Relaxed structures: Ta4Nb

One point defect at a time was put into Ta4Nb: Nb vacancy; Ta-on-Nb antisite; Ta vacancy. The perfect cell has 25 atoms. Its lattice was held, and the atoms relaxed.

Ta4Nb (I4/m), relaxed in PBEsol:
{"group": "I4/m", "cell": {"a": 7.332, "c": 3.281}, "sites": [["Nb", "2a", 0, 0, 0], ["Ta", "8h", 0.097, 0.702, 0.5]]}

A neutral Nb vacancy in Ta4Nb (I4/m), 25-atom cell, relaxed in r2SCAN:
{"group": "I4/m", "cell": {"a": 7.387, "c": 16.533}, "sites": [["Nb", "4e", 0, 0, 0.2038], ["Nb", "4e", 0, 0, 0.3995], ["Ta", "8h", 0.0824, 0.2972, 0.5], ["Ta", "16i", 0.095, 0.2823, 0.0965], ["Ta", "16i", 0.0959, 0.3009, 0.3005]]}

A neutral Nb vacancy in Ta4Nb (I4/m), 25-atom cell, relaxed in PBEsol:
{"group": "I4/m", "cell": {"a": 7.332, "c": 16.406}, "sites": [["Nb", "4e", 0, 0, 0.2034], ["Nb", "4e", 0, 0, 0.3996], ["Ta", "8h", 0.0848, 0.2976, 0.5], ["Ta", "16i", 0.0948, 0.2852, 0.0969], ["Ta", "16i", 0.097, 0.301, 0.3004]]}

A neutral Ta-on-Nb antisite in Ta4Nb (I4/m), 25-atom cell, relaxed in r2SCAN:
{"group": "I4/m", "cell": {"a": 7.387, "c": 16.533}, "sites": [["Nb", "4e", 0, 0, 0.1989], ["Nb", "4e", 0, 0, 0.4002], ["Ta", "2a", 0, 0, 0], ["Ta", "8h", 0.0995, 0.2987, 0.5], ["Ta", "16i", 0.0967, 0.2972, 0.2997], ["Ta", "16i", 0.097, 0.2992, 0.1003]]}

A neutral Ta-on-Nb antisite in Ta4Nb (I4/m), 25-atom cell, relaxed in PBEsol:
{"group": "I4/m", "cell": {"a": 7.332, "c": 16.406}, "sites": [["Nb", "4e", 0, 0, 0.199], ["Nb", "4e", 0, 0, 0.4001], ["Ta", "2a", 0, 0, 0], ["Ta", "8h", 0.0995, 0.2987, 0.5], ["Ta", "16i", 0.0972, 0.2975, 0.2998], ["Ta", "16i", 0.0973, 0.2993, 0.1002]]}

A neutral Ta vacancy in Ta4Nb (I4/m), 25-atom cell, relaxed in r2SCAN:
24
Lattice="-7.3867 0 0 0 -7.3867 0 -3.6934 -3.6934 8.2664" pbc="T T T"
Ta -1.367 -4.413 0
Ta -5.911 -2.87 0
Ta -2.967 -1.625 0
Nb -0.106 -0.014 0
Ta -5.15 -7.996 1.598
Ta -2.316 -6.654 1.586
Ta -6.584 -5.21 1.614
Nb -3.718 -3.814 1.597
Ta -8.1 -2.201 1.669
Nb -7.379 -7.354 3.301
Ta -1.499 -4.433 3.279
Ta -5.86 -2.973 3.285
Ta -3.004 -1.473 3.286
Ta -4.408 -5.883 3.409
Ta -8.102 -2.189 4.858
Ta -5.193 -8.127 4.987
Ta -9.553 -6.666 4.981
Ta -6.698 -5.167 4.98
Nb -3.685 -3.661 4.965
Ta -4.407 -5.895 6.597
Ta -6.01 -10.348 6.68
Ta -10.278 -8.904 6.652
Nb -7.412 -7.508 6.669
Ta -8.844 -4.303 6.669

A neutral Ta vacancy in Ta4Nb (I4/m), 25-atom cell, relaxed in PBEsol:
24
Lattice="-7.3316 0 0 0 -7.3316 0 -3.6658 -3.6658 8.203" pbc="T T T"
Ta -1.376 -4.384 0
Ta -5.866 -2.865 0
Ta -2.941 -1.592 0
Nb -0.088 -0.009 0
Ta -5.11 -7.959 1.591
Ta -2.279 -6.598 1.585
Ta -6.549 -5.174 1.609
Nb -3.695 -3.761 1.589
Ta -8.041 -2.187 1.653
Nb -7.322 -7.302 3.279
Ta -1.49 -4.402 3.259
Ta -5.823 -2.952 3.264
Ta -2.977 -1.46 3.263
Ta -4.379 -5.843 3.369
Ta -8.044 -2.177 4.834
Ta -5.155 -8.068 4.944
Ta -9.488 -6.618 4.939
Ta -6.642 -5.126 4.94
Nb -3.656 -3.636 4.924
Ta -4.375 -5.853 6.55
Ta -5.945 -10.264 6.618
Ta -10.215 -8.84 6.594
Nb -7.361 -7.427 6.614
Ta -8.775 -4.293 6.612
